Relaxed point defects in V8GaC4 (C2/m)

Each is one defect in a periodic cell, named by the atoms that it adds and removes. Nearby atoms may have rearranged, and its site needn't be the most stable one. Unless it was free, the lattice is the bulk crystal's, which may come from another functional.

Cu in place of one V atom (C20CuGa5V39), relaxed in r2SCAN:
65
Lattice="-5.9116 0 7.3567 -6.8654 7.1544 -0.0112 -6.8654 -7.1544 -0.0112" pbc="T T T"
Ga -6.862 -4.298 -0.003
Ga -6.843 -1.472 0.029
Ga -0.006 0.002 0.004
Ga -6.842 1.476 0.029
Ga -6.862 4.302 -0.003
V -4.512 0.002 0.547
V -4.509 -2.868 0.562
V -11.37 -1.421 0.555
V -11.37 1.426 0.554
V -4.509 2.873 0.562
C -10.139 -2.854 1.202
C -3.288 -1.437 1.215
C -10.135 0.002 1.216
C -3.288 1.442 1.215
C -10.138 2.859 1.202
V -8.894 -4.285 1.833
V -8.884 -1.43 1.836
V -2.065 0.002 1.808
V -8.884 1.435 1.836
V -8.893 4.289 1.833
V -6.53 -2.871 2.476
V -13.396 -1.388 2.48
V -6.546 0.002 2.468
V -13.396 1.392 2.479
V -6.531 2.876 2.476
V -10.942 -2.899 3.05
V -10.942 2.904 3.05
V -4.098 -1.418 3.071
V -11.007 0.002 3.064
V -4.098 1.422 3.071
C -7.581 -4.303 3.377
C -7.587 -1.431 3.386
C -14.502 0.002 3.355
C -7.587 1.435 3.385
C -7.581 4.307 3.378
C -12.035 -4.299 3.953
C -12.031 -1.447 3.955
C -5.183 0.002 3.968
C -12.031 1.451 3.955
C -12.035 4.303 3.953
V -8.665 -2.859 4.27
V -15.522 -1.43 4.255
V -8.663 0.002 4.284
V -15.521 1.434 4.255
V -8.665 2.863 4.27
V -13.072 -2.83 4.854
V -6.235 -1.436 4.873
V -6.235 1.44 4.873
V -13.072 2.835 4.854
Cu -13.158 0.002 4.963
V -10.737 -4.309 5.504
V -10.747 -1.45 5.485
V -17.605 0.002 5.494
V -10.747 1.454 5.485
V -10.738 4.313 5.504
C -9.501 -2.865 6.118
C -16.351 -1.424 6.115
C -9.513 0.002 6.117
C -16.351 1.428 6.115
C -9.501 2.87 6.119
V -15.128 -2.864 6.77
V -8.277 -1.43 6.777
V -15.142 0.002 6.792
V -8.277 1.434 6.777
V -15.128 2.868 6.77

Cu in place of one Ga atom (C20CuGa4V40), relaxed in r2SCAN:
65
Lattice="-5.9116 0 7.3567 -6.8654 7.1544 -0.0112 -6.8654 -7.1544 -0.0112" pbc="T T T"
Ga -6.862 -4.397 -0.01
Ga -6.862 -1.444 -0.01
Cu -13.727 0.002 -0.021
Ga -6.862 1.448 -0.01
Ga -6.862 4.401 -0.01
V -11.373 -1.417 0.544
V -11.373 1.421 0.545
V -4.51 -2.862 0.558
V -4.507 0.002 0.563
V -4.51 2.866 0.558
C -10.144 -2.857 1.213
C -3.279 -1.431 1.227
C -10.136 0.002 1.215
C -3.279 1.435 1.226
C -10.144 2.861 1.213
V -8.893 -4.29 1.83
V -8.889 -1.43 1.832
V -2.03 0.003 1.833
V -8.889 1.434 1.832
V -8.893 4.295 1.83
V -6.533 -2.86 2.47
V -13.399 -1.424 2.456
V -6.532 0.002 2.476
V -13.399 1.429 2.456
V -6.533 2.864 2.47
V -10.964 -2.86 3.062
V -4.104 -1.427 3.076
V -10.961 0.002 3.062
V -4.104 1.432 3.076
V -10.964 2.864 3.062
C -7.591 -4.291 3.38
C -7.59 -1.428 3.386
C -14.457 0.002 3.356
C -7.59 1.432 3.386
C -7.591 4.296 3.379
C -12.043 -4.291 3.955
C -12.045 -1.428 3.951
C -5.179 0.002 3.985
C -12.045 1.432 3.951
C -12.043 4.295 3.956
V -8.67 -2.86 4.275
V -15.532 -1.428 4.261
V -8.673 0.002 4.275
V -15.531 1.432 4.261
V -8.67 2.864 4.275
V -13.101 -2.861 4.866
V -6.236 -1.427 4.881
V -13.102 0.002 4.863
V -6.236 1.431 4.881
V -13.101 2.865 4.866
V -10.742 -4.29 5.507
V -10.745 -1.43 5.505
V -17.604 0.002 5.503
V -10.745 1.434 5.505
V -10.742 4.295 5.507
C -9.49 -2.857 6.124
C -16.356 -1.431 6.111
C -9.499 0.002 6.122
C -16.356 1.435 6.111
C -9.49 2.861 6.124
V -15.124 -2.862 6.779
V -8.262 -1.417 6.793
V -15.128 0.002 6.775
V -8.262 1.421 6.793
V -15.124 2.867 6.779

Cu in place of one C atom (C19CuGa5V40), relaxed in r2SCAN:
65
Lattice="-5.9116 0 7.3567 -6.8654 7.1544 -0.0112 -6.8654 -7.1544 -0.0112" pbc="T T T"
Ga -6.854 -1.487 0.012
Ga -6.854 1.487 0.012
V -11.375 -1.434 0.538
V -4.521 0 0.534
V -11.375 1.434 0.538
V -4.493 -2.865 0.558
V -4.493 2.865 0.558
C -10.147 -2.852 1.213
C -3.274 -1.421 1.225
C -10.129 0 1.18
C -3.274 1.421 1.225
C -10.147 2.852 1.213
V -8.89 -4.291 1.81
V -8.89 -1.421 1.815
V -2.007 0 1.798
V -8.89 1.421 1.815
V -8.89 4.291 1.81
V -6.528 -2.831 2.444
V -13.4 -1.384 2.392
V -13.4 1.384 2.392
V -6.528 2.831 2.444
V -6.525 0 2.454
V -4.173 -1.455 3.042
V -10.973 0 3.041
V -4.173 1.455 3.042
V -10.935 -2.879 3.078
V -10.935 2.879 3.078
C -7.55 -4.234 3.302
C -7.572 -1.403 3.349
C -7.572 1.403 3.349
C -7.55 4.234 3.302
C -12.033 -1.436 3.907
C -12.033 1.436 3.907
C -12.076 -4.28 3.967
C -5.181 0 3.961
C -12.076 4.28 3.967
Cu -14.685 0 4.056
V -8.933 -5.286 4.261
V -8.651 -2.784 4.278
V -8.651 0 4.264
V -8.651 2.784 4.278
V -8.933 5.286 4.261
V -13.143 -2.818 4.803
V -13.143 2.818 4.803
V -6.244 -1.418 4.878
V -6.244 1.418 4.878
V -12.74 0 5.133
V -17.554 0 5.421
V -10.775 -4.252 5.512
V -10.716 -1.424 5.488
V -10.716 1.424 5.488
V -10.775 4.252 5.512
C -9.483 -2.84 6.127
C -16.371 -1.451 6.12
C -9.467 0 6.115
C -16.371 1.451 6.12
C -9.483 2.84 6.127
V -15.119 0 6.719
V -15.135 -2.893 6.786
V -8.243 -1.413 6.79
V -8.243 1.413 6.79
V -15.135 2.893 6.786
Ga -12.765 -4.299 7.337
Ga -19.617 0 7.315
Ga -12.765 4.299 7.337

Si in place of one V atom (C20Ga5SiV39), relaxed in r2SCAN:
65
Lattice="-5.9116 0 7.3567 -6.8654 7.1544 -0.0112 -6.8654 -7.1544 -0.0112" pbc="T T T"
V -4.504 0 0.548
V -4.509 -2.857 0.557
V -11.372 -1.412 0.568
V -11.372 1.412 0.568
V -4.509 2.857 0.557
C -10.154 -2.867 1.214
C -3.275 -1.431 1.219
C -10.142 0 1.223
C -3.275 1.431 1.219
C -10.154 2.867 1.214
V -8.891 -4.291 1.83
V -8.916 -1.427 1.85
V -2.031 0 1.838
V -8.916 1.427 1.85
V -8.891 4.291 1.83
V -6.541 -2.858 2.471
V -13.382 -1.421 2.458
V -6.542 0 2.461
V -13.382 1.421 2.458
V -6.541 2.858 2.471
V -10.975 -2.872 3.061
V -4.101 -1.432 3.071
Si -10.921 0 3.107
V -4.101 1.432 3.071
V -10.975 2.872 3.061
C -7.588 -4.297 3.377
C -7.6 -1.43 3.387
C -14.459 0 3.371
C -7.6 1.43 3.387
C -7.588 4.297 3.377
C -12.042 -1.42 3.934
C -12.042 1.42 3.934
C -12.052 -4.296 3.958
C -5.179 0 3.952
C -12.052 4.296 3.958
V -8.676 -2.87 4.278
V -15.539 -1.431 4.259
V -8.659 0 4.287
V -15.539 1.431 4.259
V -8.676 2.87 4.278
V -13.111 -2.858 4.861
V -6.24 -1.419 4.874
V -13.122 0 4.872
V -6.24 1.419 4.874
V -13.111 2.858 4.861
V -10.749 -4.299 5.506
V -10.748 -1.423 5.468
V -17.621 0 5.498
V -10.748 1.423 5.468
V -10.749 4.299 5.506
C -9.504 -2.863 6.123
C -16.366 -1.428 6.114
C -9.493 0 6.134
C -16.366 1.428 6.114
C -9.504 2.863 6.123
V -15.138 -2.857 6.782
V -8.269 -1.434 6.778
V -15.119 0 6.756
V -8.269 1.434 6.778
V -15.138 2.857 6.782
Ga -12.776 -4.296 7.341
Ga -12.775 -1.431 7.343
Ga -12.775 1.431 7.343
Ga -12.776 4.296 7.341
Ga -5.919 0 7.353

Si in place of one Ga atom (C20Ga4SiV40), relaxed in r2SCAN:
65
Lattice="-5.9116 0 7.3567 -6.8654 7.1544 -0.0112 -6.8654 -7.1544 -0.0112" pbc="T T T"
Ga -6.865 -4.294 -0.011
Ga -6.865 -1.423 -0.011
Si 0 0 0
Ga -6.865 1.423 -0.011
Ga -6.865 4.294 -0.011
V -4.505 -2.859 0.556
V -11.391 -1.427 0.552
V -4.505 0 0.562
V -11.391 1.427 0.552
V -4.505 2.859 0.556
C -10.148 -2.86 1.21
C -3.269 -1.427 1.222
C -10.148 0 1.21
C -3.269 1.427 1.222
C -10.148 2.86 1.21
V -8.897 -4.291 1.832
V -8.898 -1.429 1.832
V -1.993 0 1.811
V -8.898 1.429 1.832
V -8.897 4.291 1.832
V -13.407 -1.418 2.44
V -13.407 1.418 2.44
V -6.538 -2.857 2.475
V -6.536 0 2.47
V -6.538 2.857 2.475
V -10.971 -2.862 3.058
V -4.099 -1.431 3.073
V -10.974 0 3.06
V -4.099 1.431 3.073
V -10.971 2.862 3.058
C -7.592 -4.295 3.378
C -7.595 -1.431 3.386
C -14.466 0 3.383
C -7.595 1.431 3.386
C -7.592 4.295 3.378
C -12.048 -1.431 3.948
C -12.048 1.431 3.948
C -12.05 -4.295 3.956
C -5.176 0 3.951
C -12.05 4.295 3.956
V -8.672 -2.862 4.276
V -15.544 -1.431 4.261
V -8.669 0 4.274
V -15.544 1.431 4.261
V -8.672 2.862 4.276
V -13.105 -2.857 4.859
V -6.236 -1.418 4.895
V -13.106 0 4.864
V -6.236 1.418 4.895
V -13.105 2.857 4.859
V -10.745 -4.291 5.502
V -10.745 -1.429 5.502
V -17.65 0 5.523
V -10.745 1.429 5.502
V -10.745 4.291 5.502
C -9.494 -2.86 6.124
C -16.373 -1.427 6.112
C -9.495 0 6.124
C -16.373 1.427 6.112
C -9.494 2.86 6.124
V -15.137 -2.859 6.778
V -8.251 -1.427 6.782
V -15.138 0 6.772
V -8.251 1.427 6.782
V -15.137 2.859 6.778

Si in place of one C atom (C19Ga5SiV40), relaxed in r2SCAN:
65
Lattice="-5.9116 0 7.3567 -6.8654 7.1544 -0.0112 -6.8654 -7.1544 -0.0112" pbc="T T T"
Ga -6.862 -1.457 -0.008
Ga -6.862 1.457 -0.008
V -4.523 0 0.548
V -4.496 -2.861 0.559
V -11.37 -1.443 0.556
V -11.37 1.443 0.556
V -4.496 2.861 0.559
C -10.141 -2.854 1.218
C -3.277 -1.435 1.223
C -10.131 0 1.178
C -3.277 1.435 1.223
C -10.141 2.854 1.218
V -2.034 0 1.746
V -8.887 -4.278 1.811
V -8.882 -1.413 1.804
V -8.882 1.413 1.804
V -8.887 4.278 1.811
V -6.501 -2.8 2.43
V -6.501 2.8 2.43
V -13.415 -1.383 2.475
V -6.508 0 2.46
V -13.415 1.383 2.475
V -10.921 -2.877 3.082
V -4.139 -1.452 3.057
V -10.962 0 3.051
V -4.139 1.452 3.057
V -10.921 2.877 3.082
C -7.52 -4.187 3.286
C -7.562 -1.389 3.342
C -7.562 1.389 3.342
C -7.52 4.187 3.286
Si -14.82 0 3.831
C -12.033 -1.446 3.931
C -12.033 1.446 3.931
C -12.053 -4.295 3.956
C -5.163 0 3.962
C -12.053 4.295 3.956
V -8.873 -5.203 4.309
V -8.643 -2.76 4.282
V -8.659 0 4.264
V -8.643 2.76 4.282
V -8.873 5.203 4.309
V -13.126 -2.875 4.821
V -13.126 2.875 4.821
V -6.236 -1.417 4.878
V -6.236 1.417 4.878
V -12.886 0 5.026
V -17.561 0 5.446
V -10.79 -4.251 5.534
V -10.735 -1.424 5.503
V -10.735 1.424 5.503
V -10.79 4.251 5.534
C -9.491 -2.837 6.124
C -16.393 -1.461 6.131
C -9.49 0 6.118
C -16.393 1.461 6.131
C -9.491 2.837 6.124
V -15.137 0 6.671
V -15.124 -2.907 6.786
V -8.248 -1.41 6.78
V -8.248 1.41 6.78
V -15.124 2.907 6.786
Ga -12.773 -4.297 7.344
Ga -19.61 0 7.321
Ga -12.773 4.297 7.344

Au in place of one V atom (AuC20Ga5V39), relaxed in r2SCAN:
65
Lattice="-5.9116 0 7.3567 -6.8654 7.1544 -0.0112 -6.8654 -7.1544 -0.0112" pbc="T T T"
Ga -6.835 -1.523 0.1
Ga -6.835 1.523 0.1
V -4.516 0 0.537
V -4.509 -2.873 0.552
V -11.394 -1.432 0.554
V -11.394 1.432 0.554
V -4.509 2.873 0.552
C -10.142 -2.856 1.192
C -3.296 -1.445 1.202
C -10.177 0 1.246
C -3.296 1.445 1.202
C -10.142 2.856 1.192
V -8.896 -4.285 1.825
V -8.897 -1.432 1.839
V -2.089 0 1.788
V -8.897 1.432 1.839
V -8.896 4.285 1.825
V -6.534 -2.871 2.469
V -13.401 -1.399 2.455
V -6.551 0 2.473
V -13.401 1.399 2.455
V -6.534 2.871 2.469
V -10.93 -2.931 3.039
V -10.93 2.931 3.039
V -4.099 -1.407 3.061
V -11.019 0 3.067
V -4.099 1.407 3.061
C -14.52 0 3.282
C -7.581 -4.308 3.367
C -7.592 -1.434 3.384
C -7.592 1.434 3.384
C -7.581 4.308 3.367
C -12.032 -4.315 3.938
C -12.006 -1.488 3.904
C -12.006 1.488 3.904
C -12.032 4.315 3.938
C -5.19 0 3.969
V -15.517 -1.424 4.244
V -15.517 1.424 4.244
V -8.659 -2.866 4.265
V -8.667 0 4.283
V -8.659 2.866 4.265
V -13.066 -2.851 4.828
V -13.066 2.851 4.828
V -6.239 -1.44 4.87
V -6.239 1.44 4.87
Au -13.169 0 5.317
V -10.741 -4.316 5.495
V -10.734 -1.464 5.466
V -17.609 0 5.486
V -10.734 1.464 5.466
V -10.741 4.316 5.495
C -9.5 -2.874 6.112
C -16.359 -1.424 6.114
C -9.518 0 6.114
C -16.359 1.424 6.114
C -9.5 2.874 6.112
V -15.137 -2.867 6.767
V -8.279 -1.433 6.765
V -8.279 1.433 6.765
V -15.137 2.867 6.767
V -15.204 0 6.851
Ga -12.781 -4.301 7.338
Ga -5.927 0 7.344
Ga -12.781 4.301 7.338

Au in place of one Ga atom (AuC20Ga4V40), relaxed in r2SCAN:
65
Lattice="-5.9116 0 7.3567 -6.8654 7.1544 -0.0112 -6.8654 -7.1544 -0.0112" pbc="T T T"
Ga -6.865 -4.332 -0.011
Ga -6.865 -1.438 -0.011
Au 0 0 0
Ga -6.865 1.438 -0.011
Ga -6.865 4.332 -0.011
V -11.359 -1.433 0.548
V -11.359 1.433 0.548
V -4.516 -2.862 0.559
V -4.507 0 0.563
V -4.516 2.862 0.559
C -10.143 -2.862 1.213
C -3.278 -1.433 1.223
C -10.139 0 1.214
C -3.278 1.433 1.223
C -10.143 2.862 1.213
V -8.898 -4.288 1.835
V -8.891 -1.43 1.829
V -8.891 1.43 1.829
V -8.898 4.288 1.835
V -2.042 0 1.852
V -6.535 -2.867 2.463
V -13.403 -1.429 2.471
V -6.538 0 2.467
V -13.403 1.429 2.471
V -6.535 2.867 2.463
V -10.969 -2.859 3.061
V -4.108 -1.434 3.07
V -10.961 0 3.063
V -4.108 1.434 3.07
V -10.969 2.859 3.061
C -7.596 -4.293 3.384
C -7.593 -1.429 3.38
C -14.461 0 3.365
C -7.593 1.429 3.38
C -7.596 4.293 3.384
C -12.047 -4.293 3.951
C -12.05 -1.429 3.954
C -5.182 0 3.969
C -12.05 1.429 3.954
C -12.047 4.293 3.951
V -8.673 -2.859 4.273
V -15.535 -1.434 4.265
V -8.682 0 4.271
V -15.535 1.434 4.265
V -8.673 2.859 4.273
V -13.108 -2.867 4.872
V -6.239 -1.429 4.863
V -13.104 0 4.867
V -6.239 1.429 4.863
V -13.108 2.867 4.872
V -10.745 -4.288 5.5
V -10.752 -1.43 5.505
V -17.6 0 5.482
V -10.752 1.43 5.505
V -10.745 4.288 5.5
C -9.499 -2.862 6.122
C -16.365 -1.433 6.111
C -9.504 0 6.12
C -16.365 1.433 6.111
C -9.499 2.862 6.122
V -15.126 -2.862 6.775
V -8.283 -1.433 6.786
V -15.135 0 6.771
V -8.283 1.433 6.786
V -15.126 2.862 6.775

Au in place of one C atom (AuC19Ga5V40), relaxed in r2SCAN:
65
Lattice="-5.9116 0 7.3567 -6.8654 7.1544 -0.0112 -6.8654 -7.1544 -0.0112" pbc="T T T"
Ga -6.876 -1.393 -0.008
Ga -6.876 1.393 -0.008
V -11.612 -2.061 0.276
V -11.612 2.061 0.276
V -4.482 -2.744 0.545
V -4.482 2.744 0.545
V -4.45 0 0.598
C -10.082 -2.911 1.214
C -3.196 -1.391 1.246
C -3.196 1.391 1.246
C -10.082 2.911 1.214
Au -11.328 0 1.289
V -8.875 -4.305 1.836
V -8.903 -1.401 1.845
V -8.903 1.401 1.845
V -8.875 4.305 1.836
V -1.948 0 1.861
V -6.502 -2.89 2.41
V -6.502 2.89 2.41
V -13.379 -1.403 2.51
V -6.495 0 2.466
V -13.379 1.403 2.51
V -10.957 -2.831 3.034
V -10.957 2.831 3.034
V -4.067 -1.411 3.075
V -4.067 1.411 3.075
C -7.547 -1.435 3.332
C -7.547 1.435 3.332
C -7.573 -4.289 3.377
C -14.44 0 3.447
C -7.573 4.289 3.377
V -10.758 0 3.543
C -12.022 -4.285 3.897
C -12.022 4.285 3.897
C -12.044 -1.448 4.018
C -5.134 0 3.99
C -12.044 1.448 4.018
V -8.632 -2.828 4.255
V -15.52 -1.449 4.275
V -15.52 1.449 4.275
V -8.632 2.828 4.255
V -8.508 0 4.36
V -13.086 -2.877 4.843
V -13.086 2.877 4.843
V -6.196 -1.441 4.876
V -6.196 1.441 4.876
V -13.123 0 4.956
V -10.714 -4.209 5.434
V -10.714 4.209 5.434
V -17.577 0 5.542
V -10.736 -1.429 5.591
V -10.736 1.429 5.591
C -9.434 -2.842 6.105
C -16.351 -1.442 6.09
C -9.458 0 6.149
C -16.351 1.442 6.09
C -9.434 2.842 6.105
V -15.126 -2.829 6.764
V -8.234 -1.433 6.784
V -15.109 0 6.79
V -8.234 1.433 6.784
V -15.126 2.829 6.764
Ga -12.936 -4.139 7.262
Ga -5.979 0 7.288
Ga -12.936 4.139 7.262

Mo in place of one V atom (C20Ga5MoV39), relaxed in r2SCAN:
65
Lattice="-5.9116 0 7.3567 -6.8654 7.1544 -0.0112 -6.8654 -7.1544 -0.0112" pbc="T T T"
Ga -6.862 -1.445 0.015
Ga -13.728 0.002 -0.02
Ga -6.862 1.449 0.015
V -4.499 -2.862 0.556
V -11.377 -1.432 0.552
V -4.515 0.002 0.558
V -11.377 1.436 0.552
V -4.499 2.866 0.556
C -10.135 -2.86 1.208
C -3.279 -1.43 1.22
C -10.154 0.002 1.224
C -3.279 1.435 1.22
C -10.135 2.864 1.208
V -8.89 -4.29 1.83
V -8.897 -1.427 1.837
V -2.036 0.002 1.838
V -8.897 1.431 1.837
V -8.89 4.295 1.83
V -6.534 -2.847 2.453
V -13.398 -1.421 2.462
V -6.536 0.002 2.484
V -13.398 1.425 2.462
V -6.534 2.853 2.453
V -10.951 -2.877 3.056
V -4.102 -1.417 3.068
V -10.958 0.002 3.071
V -4.102 1.421 3.068
V -10.951 2.881 3.056
C -7.585 -4.29 3.374
C -7.594 -1.427 3.388
C -14.479 0.002 3.355
C -7.594 1.431 3.388
C -7.586 4.294 3.375
C -12.036 -4.298 3.936
C -12.028 -1.454 3.932
C -12.028 1.458 3.932
C -12.036 4.303 3.936
C -5.185 0.002 3.975
V -8.662 -2.861 4.275
V -15.539 -1.434 4.265
V -8.672 0.002 4.279
V -15.539 1.438 4.266
V -8.662 2.865 4.275
V -13.094 -2.883 4.848
V -13.094 2.887 4.847
V -6.236 -1.439 4.883
V -6.236 1.444 4.882
Mo -13.12 0.002 4.963
V -10.744 -4.291 5.501
V -10.742 -1.433 5.511
V -17.611 0.002 5.493
V -10.742 1.437 5.511
V -10.744 4.295 5.502
C -9.487 -2.864 6.122
C -16.368 -1.428 6.117
C -9.496 0.002 6.125
C -16.368 1.433 6.117
C -9.487 2.868 6.122
V -15.128 -2.852 6.775
V -8.263 -1.427 6.787
V -15.139 0.002 6.787
V -8.263 1.431 6.786
V -15.127 2.857 6.775
Ga -12.773 -4.291 7.342
Ga -12.773 4.296 7.343

Mo in place of one Ga atom (C20Ga4MoV40), relaxed in r2SCAN:
65
Lattice="-5.9116 0 7.3567 -6.8654 7.1544 -0.0112 -6.8654 -7.1544 -0.0112" pbc="T T T"
Ga -6.865 -4.351 -0.011
Ga -6.865 -1.441 -0.011
Mo 0 0 0
Ga -6.865 1.441 -0.011
Ga -6.865 4.351 -0.011
V -4.518 -2.868 0.561
V -11.381 -1.432 0.557
V -4.51 0 0.567
V -11.381 1.432 0.557
V -4.518 2.868 0.561
C -10.139 -2.87 1.216
C -3.274 -1.427 1.213
C -10.137 0 1.216
C -3.274 1.427 1.213
C -10.139 2.87 1.216
V -8.894 -4.304 1.819
V -8.897 -1.436 1.83
V -2.013 0 1.823
V -8.897 1.436 1.83
V -8.894 4.304 1.819
V -6.535 -2.865 2.468
V -13.397 -1.425 2.471
V -6.54 0 2.454
V -13.397 1.425 2.471
V -6.535 2.865 2.468
V -10.973 -2.855 3.061
V -4.109 -1.437 3.068
V -10.958 0 3.065
V -4.109 1.437 3.068
V -10.973 2.855 3.061
C -7.598 -4.291 3.382
C -7.601 -1.427 3.371
C -14.469 0 3.377
C -7.601 1.427 3.371
C -7.598 4.291 3.382
C -12.044 -4.291 3.952
C -12.041 -1.427 3.963
C -5.173 0 3.957
C -12.041 1.427 3.963
C -12.044 4.291 3.952
V -8.67 -2.855 4.273
V -15.533 -1.437 4.267
V -8.684 0 4.269
V -15.533 1.437 4.267
V -8.67 2.855 4.273
V -13.108 -2.865 4.867
V -6.245 -1.425 4.863
V -13.102 0 4.88
V -6.245 1.425 4.863
V -13.108 2.865 4.867
V -10.749 -4.304 5.516
V -10.746 -1.436 5.504
V -17.629 0 5.511
V -10.746 1.436 5.504
V -10.749 4.304 5.516
C -9.503 -2.87 6.118
C -16.369 -1.427 6.121
C -9.505 0 6.119
C -16.369 1.427 6.121
C -9.503 2.87 6.118
V -15.124 -2.868 6.773
V -8.262 -1.432 6.777
V -15.133 0 6.767
V -8.262 1.432 6.777
V -15.124 2.868 6.773

Mo in place of one C atom (C19Ga5MoV40), relaxed in r2SCAN:
65
Lattice="-5.9116 0 7.3567 -6.8654 7.1544 -0.0112 -6.8654 -7.1544 -0.0112" pbc="T T T"
V -11.653 -2.106 0.486
V -11.652 2.109 0.486
V -4.465 -2.71 0.566
V -4.451 0.002 0.572
V -4.465 2.714 0.566
Mo -11.312 0.001 0.92
C -3.192 -1.375 1.249
C -3.191 1.38 1.249
C -10.04 -2.962 1.252
C -10.04 2.966 1.252
V -8.839 -4.351 1.841
V -8.917 -1.396 1.804
V -8.917 1.4 1.804
V -8.839 4.355 1.841
V -1.961 0.002 1.893
V -6.492 -2.924 2.415
V -6.498 0.002 2.438
V -6.492 2.929 2.415
V -13.327 -1.359 2.507
V -13.327 1.363 2.507
V -10.936 -2.849 3.054
V -4.066 -1.406 3.099
V -4.066 1.41 3.099
V -10.936 2.854 3.054
C -7.557 -1.443 3.305
V -10.862 0.003 3.274
C -7.556 1.448 3.304
C -7.559 -4.316 3.39
C -7.559 4.32 3.39
C -14.439 0.002 3.464
C -12.017 -4.285 3.92
C -12.017 4.289 3.92
C -12.007 -1.438 4.004
C -5.148 0.002 3.991
C -12.007 1.443 4.003
V -8.62 -2.838 4.261
V -15.524 -1.44 4.318
V -8.555 0.002 4.296
V -15.524 1.445 4.317
V -8.62 2.843 4.26
V -13.079 -2.858 4.842
V -13.079 2.863 4.842
V -6.226 -1.438 4.853
V -6.226 1.443 4.853
V -13.085 0.002 4.958
V -10.716 -4.243 5.479
V -10.716 4.248 5.48
V -10.714 -1.424 5.551
V -17.614 0.002 5.603
V -10.714 1.428 5.551
C -9.45 -2.85 6.112
C -9.451 0.002 6.112
C -9.45 2.854 6.112
C -16.383 -1.411 6.223
C -16.383 1.415 6.222
V -14.975 0.002 6.733
V -15.139 -2.829 6.785
V -8.232 -1.425 6.763
V -8.231 1.429 6.763
V -15.139 2.833 6.785
Ga -12.949 -4.142 7.223
Ga -12.949 4.146 7.223
Ga -12.745 -1.426 7.333
Ga -6.007 0.002 7.331
Ga -12.745 1.43 7.333

Fe in place of one V atom (C20FeGa5V39, net moment 2.4 μB), relaxed in r2SCAN:
65
Lattice="-5.9116 0 7.3567 -6.8654 7.1544 -0.0112 -6.8654 -7.1544 -0.0112" pbc="T T T"
Ga -0.014 0 0.01
V -11.374 -1.433 0.531
V -11.374 1.433 0.531
V -4.512 -2.861 0.555
V -4.517 0 0.574
V -4.512 2.861 0.555
C -10.149 -2.856 1.205
C -3.285 -1.433 1.234
C -10.147 0 1.198
C -3.285 1.433 1.234
C -10.149 2.856 1.205
V -8.9 -4.287 1.831
V -8.895 -1.425 1.827
V -8.895 1.425 1.827
V -8.9 4.287 1.831
V -2.037 0 1.862
V -6.535 -2.856 2.469
V -13.411 -1.424 2.453
V -6.535 0 2.466
V -13.411 1.424 2.453
V -6.535 2.856 2.469
V -10.972 -2.863 3.054
V -4.1 -1.42 3.091
V -10.967 0 3.053
V -4.1 1.42 3.091
V -10.972 2.863 3.054
C -7.591 -4.287 3.373
C -7.589 -1.426 3.385
C -14.464 0 3.382
C -7.589 1.426 3.385
C -7.591 4.287 3.373
C -12.046 -1.43 3.944
C -12.046 1.43 3.944
C -12.045 -4.295 3.955
C -5.16 0 3.998
C -12.045 4.295 3.955
V -8.666 -2.854 4.278
V -15.533 -1.443 4.27
V -8.666 0 4.276
V -15.533 1.443 4.27
V -8.666 2.854 4.278
V -13.109 -2.857 4.858
V -6.228 -1.428 4.887
V -13.105 0 4.865
V -6.228 1.428 4.887
V -13.109 2.857 4.858
V -10.739 -4.294 5.498
V -10.746 -1.426 5.501
Fe -17.61 0 5.491
V -10.746 1.426 5.501
V -10.739 4.294 5.498
C -9.493 -2.858 6.122
C -16.38 -1.424 6.096
C -9.503 0 6.129
C -16.38 1.424 6.096
C -9.493 2.858 6.122
V -15.124 -2.875 6.78
V -8.265 -1.421 6.796
V -15.164 0 6.75
V -8.265 1.421 6.796
V -15.124 2.875 6.78
Ga -12.775 -4.294 7.344
Ga -12.782 -1.426 7.342
Ga -12.782 1.426 7.342
Ga -12.775 4.294 7.344

Fe in place of one Ga atom (C20FeGa4V40, net moment 2.2 μB), relaxed in r2SCAN:
65
Lattice="-5.9116 0 7.3567 -6.8654 7.1544 -0.0112 -6.8654 -7.1544 -0.0112" pbc="T T T"
Ga -6.862 -4.392 -0.01
Ga -6.862 -1.442 -0.01
Fe -13.727 0.003 -0.021
Ga -6.862 1.446 -0.01
Ga -6.862 4.396 -0.01
V -4.512 -2.862 0.558
V -11.378 -1.422 0.552
V -4.505 0.002 0.565
V -11.378 1.426 0.553
V -4.512 2.867 0.558
C -10.142 -2.862 1.215
C -3.272 -1.427 1.221
C -10.136 0.002 1.217
C -3.272 1.431 1.221
C -10.142 2.866 1.215
V -8.892 -4.295 1.826
V -8.892 -1.431 1.832
V -2.01 0.002 1.822
V -8.892 1.436 1.832
V -8.892 4.3 1.826
V -6.532 -2.862 2.47
V -13.399 -1.419 2.46
V -6.534 0.002 2.467
V -13.399 1.423 2.46
V -6.532 2.866 2.47
V -10.967 -2.858 3.062
V -4.103 -1.43 3.072
V -10.96 0.002 3.065
V -4.103 1.434 3.072
V -10.967 2.861 3.062
C -7.591 -4.292 3.381
C -7.592 -1.427 3.38
C -14.462 0.002 3.369
C -7.592 1.431 3.38
C -7.591 4.296 3.38
C -12.043 -4.291 3.956
C -12.042 -1.427 3.956
C -5.173 0.002 3.97
C -12.042 1.431 3.956
C -12.043 4.295 3.956
V -8.667 -2.857 4.275
V -15.532 -1.431 4.265
V -8.675 0.002 4.272
V -15.532 1.435 4.265
V -8.667 2.861 4.275
V -13.103 -2.862 4.867
V -6.236 -1.421 4.877
V -13.1 0.002 4.871
V -6.236 1.425 4.877
V -13.103 2.866 4.867
V -10.743 -4.295 5.511
V -10.743 -1.431 5.505
V -17.624 0.002 5.516
V -10.743 1.435 5.505
V -10.743 4.299 5.511
C -9.492 -2.861 6.122
C -16.362 -1.427 6.116
C -9.499 0.002 6.12
C -16.363 1.431 6.116
C -9.492 2.866 6.122
V -15.123 -2.863 6.779
V -8.257 -1.421 6.784
V -15.13 0.002 6.772
V -8.257 1.426 6.784
V -15.123 2.867 6.779
